Relaxed structures: CdSe/Cd0.5625Mg0.4375Se on Zn0.125Cd0.875Se(001)

Each layer is strained to the substrate's lattice, and an alloy is one quasirandom cell.

Bulk Cd0.5625Mg0.4375Se, strained in its (001) plane (9 Cd, 7 Mg and 16 Se atoms), relaxed in r2SCAN+rVV10:
32
Lattice="8.5659 0 0 0 8.5659 0 0 0 11.9992" pbc="T T T"
Mg 4.283 4.286 0.773
Cd 8.543 4.311 0.791
Cd 4.31 8.546 0.771
Cd 8.554 8.553 0.782
Se 2.187 4.35 2.247
Se 6.36 4.287 2.294
Se 2.15 8.522 2.31
Se 6.429 8.557 2.37
Mg 6.43 2.164 3.742
Cd 2.152 2.173 3.764
Mg 2.132 6.415 3.774
Mg 6.402 6.397 3.77
Se 8.516 2.197 5.246
Se 4.271 6.359 5.207
Se 8.554 6.352 5.194
Se 4.35 2.196 5.252
Mg 4.289 4.287 6.74
Mg 8.561 4.287 6.741
Cd 4.31 8.548 6.702
Cd 8.553 8.542 6.699
Se 2.144 4.286 8.149
Se 2.15 0 8.225
Se 6.424 4.346 8.187
Se 6.428 8.514 8.286
Cd 2.16 2.166 9.738
Cd 6.423 2.176 9.716
Mg 6.399 6.399 9.737
Cd 2.152 6.406 9.751
Se 8.506 6.428 11.204
Se 0.002 2.153 11.265
Se 4.295 2.186 11.301
Se 4.333 6.363 11.257

A superlattice of the two layers (37 Cd, 11 Mg and 48 Se atoms), relaxed in r2SCAN:
96
Lattice="8.5659 0 0 0 8.5659 0 0 0 36.5926" pbc="T T T"
Cd 8.561 8.557 0.748
Cd 4.287 4.294 0.768
Cd 8.562 4.294 0.762
Cd 4.287 8.557 0.763
Se 2.139 4.284 2.312
Se 6.426 4.289 2.326
Se 2.136 8.562 2.301
Se 6.428 8.558 2.315
Cd 2.14 2.138 3.861
Cd 6.425 2.139 3.865
Cd 2.14 6.425 3.866
Cd 6.425 6.425 3.878
Se 0.001 2.139 5.418
Se 4.281 2.139 5.416
Se 0.003 6.426 5.425
Se 4.279 6.426 5.423
Cd 0.001 0.001 6.976
Cd 4.282 0.001 6.975
Cd 0.001 4.281 6.973
Cd 4.282 4.281 6.972
Se 2.141 0 8.529
Se 6.424 0 8.528
Se 2.141 4.282 8.527
Se 6.424 4.283 8.526
Cd 2.14 2.141 10.082
Cd 6.425 2.141 10.082
Cd 2.14 6.424 10.082
Cd 6.425 6.424 10.083
Se 0 2.139 11.637
Se 4.282 2.141 11.632
Se 0 6.427 11.639
Se 4.282 6.425 11.634
Cd 0.001 0.001 13.197
Cd 4.281 0.001 13.187
Cd 0.001 4.282 13.188
Cd 4.281 4.281 13.185
Se 6.417 0.006 14.745
Se 2.143 4.279 14.743
Se 6.422 4.277 14.736
Se 2.147 0.003 14.751
Cd 2.153 2.144 16.309
Cd 6.412 2.144 16.305
Cd 2.155 6.422 16.296
Cd 6.409 6.422 16.283
Se 8.563 2.141 17.844
Se 8.558 6.433 17.82
Se 4.284 2.184 17.885
Se 4.289 6.372 17.867
Mg 4.289 4.283 19.36
Cd 8.548 4.297 19.378
Cd 4.3 8.554 19.374
Cd 8.555 8.562 19.388
Se 2.195 4.345 20.837
Se 6.361 4.281 20.879
Se 2.146 8.523 20.924
Se 6.424 8.561 20.967
Mg 6.424 2.164 22.338
Mg 6.414 6.395 22.35
Cd 2.151 2.177 22.369
Mg 2.141 6.407 22.366
Se 4.353 2.201 23.849
Se 8.505 2.203 23.839
Se 4.283 6.357 23.786
Se 8.557 6.351 23.775
Mg 4.298 4.297 25.324
Mg 8.552 4.296 25.323
Cd 4.309 8.545 25.287
Cd 8.547 8.541 25.284
Se 2.143 4.285 26.718
Se 6.424 4.351 26.771
Se 2.146 8.564 26.81
Se 6.424 8.513 26.875
Cd 2.155 2.17 28.32
Cd 6.416 2.18 28.304
Cd 2.154 6.397 28.331
Mg 6.409 6.398 28.319
Se 4.342 6.356 29.834
Se 8.507 6.417 29.786
Se 4.289 2.198 29.89
Se 8.564 2.156 29.85
Cd 4.307 8.543 31.341
Mg 4.293 4.295 31.367
Cd 8.541 4.309 31.389
Cd 8.548 8.548 31.355
Se 2.193 4.355 32.838
Se 6.358 4.289 32.9
Se 2.147 8.507 32.875
Se 6.424 8.557 32.942
Cd 2.152 2.158 34.328
Mg 6.422 2.152 34.325
Mg 2.14 6.421 34.36
Mg 6.411 6.412 34.356
Se 4.34 2.142 35.82
Se 8.517 2.147 35.802
Se 4.277 6.424 35.783
Se 8.56 6.418 35.766
